Relaxed structures from a DFT study of the reaction Si-O + HF → Si-F + H-O of one molecule with one Si-O bond in densified amorphous SiO2

They can include metastable forms, forms that only their symmetry keeps from distorting, and reference structures, such as a clean host or a free molecule. Many lattices were held, and may come from another functional. Learned potentials proposed many of the starting structures, and made any amorphous part.

A cell of the film after the gas was taken out (80 O and 40 Si atoms), relaxed in r2SCAN+rVV10:
120
Lattice="11.6234 0.0906 0.259 0.0904 11.5433 0.0613 0.2577 0.0602 11.6599" pbc="T T T"
Si 0.606 8.529 0.203
O 11.183 9.853 0.331
O 5.417 3.886 0.74
O 4.086 6.851 0.827
O 1.03 3.155 1.093
O 9.624 5.779 1.092
O 8.337 1.218 1.165
Si 3.551 0.396 1.345
O 6.82 9.176 1.317
O 4.791 1.435 1.511
O 0.461 7.559 1.479
Si 4.828 2.998 1.965
O 4.022 10.494 1.982
O 2.266 1.015 2.122
Si 1.881 2.579 2.345
O 9.604 3.307 2.251
O 3.299 3.393 2.37
Si 9.247 4.897 2.399
Si 9.081 1.799 2.483
Si 4.113 6.778 2.458
O 7.659 5.039 2.623
O 9.056 9.802 2.575
Si 7.424 9.637 2.746
O 10.248 0.676 2.776
O 2.573 6.394 2.827
Si 1.339 7.452 2.842
O 1.94 8.95 2.929
O 5.209 5.803 3.111
O 4.408 8.239 3.121
Si 3.427 9.528 3.113
O 5.763 3.299 3.256
O 6.857 11.043 3.408
Si 9.977 10.767 3.513
Si 6.384 4.777 3.568
O 1.015 2.682 3.698
O 10.04 5.488 3.665
O 8.038 1.771 3.751
O 7.034 8.492 3.827
O 0.429 6.977 4.057
O 11.261 10.072 4.168
O 3.307 10.428 4.43
Si 7.582 0.383 4.484
Si 10.733 6.342 4.839
O 9.037 11.097 4.794
O 0.781 0.38 5.063
O 6.911 4.922 5.086
Si 0.825 1.989 5.155
Si 6.43 8.635 5.316
O 9.773 7.527 5.381
Si 0.209 10.468 5.355
O 5.462 9.886 5.602
O 4.233 0.798 5.805
O 5.68 7.283 5.786
Si 4.118 10.753 5.77
O 1.153 9.268 5.854
O 6.948 0.489 5.951
O 2.086 2.377 6.072
O 11.116 2.67 6.108
O 11.081 5.332 6.053
O 7.687 8.855 6.302
O 3.232 7.819 6.383
O 4.458 3.3 6.485
Si 7.626 4.926 6.544
Si 3.53 1.985 6.643
O 8.887 3.914 6.552
Si 8.843 7.794 6.675
Si 10.492 4.003 6.778
O 10.765 10.737 6.799
Si 2.278 8.982 6.949
Si 4.623 7.291 7.015
O 8.19 6.367 7.064
O 3.218 10.309 7.054
Si 7.077 0.167 7.543
O 4.281 5.8 7.457
Si 4.914 4.344 7.633
O 6.513 4.486 7.613
O 9.635 8.554 7.863
Si 9.917 10.159 8.031
O 8.573 11.061 8.073
O 3.368 1.519 8.199
O 6.833 1.652 8.164
O 5.199 8.215 8.223
O 6.008 10.736 8.214
O 10.859 4.098 8.353
O 1.683 8.51 8.367
O 0.857 5.984 8.69
O 4.304 3.775 9.01
Si 5.45 9.529 9.156
Si 1.587 7.252 9.38
O 10.775 10.277 9.381
Si 3.827 2.316 9.532
Si 11.335 5.072 9.556
Si 6.68 2.014 9.734
O 4.009 9.951 9.77
O 3.08 7.001 9.987
O 6.918 3.557 10.091
O 10.028 5.842 10.147
O 1.433 11.055 10.077
O 5.156 1.635 10.183
O 6.538 9.188 10.337
O 7.836 1.171 10.424
O 0.445 4.128 10.465
O 5.265 5.654 10.494
O 2.61 2.567 10.555
O 0.594 7.638 10.588
Si 2.827 10.475 10.736
Si 11.47 10.911 10.685
O 10.465 0.66 11.032
Si 6.384 4.666 11.125
Si 3.857 6.141 11.129
Si 1.77 3.745 11.3
O 8.699 7.873 11.311
Si 8.882 0.514 11.428
Si 9.093 6.294 11.398
O 8.642 10.482 11.401
O 3.382 0.162 11.486
O 2.792 4.983 11.518
O 7.681 5.525 11.469
Si 7.717 9.163 11.47
O 2.357 9.247 11.712
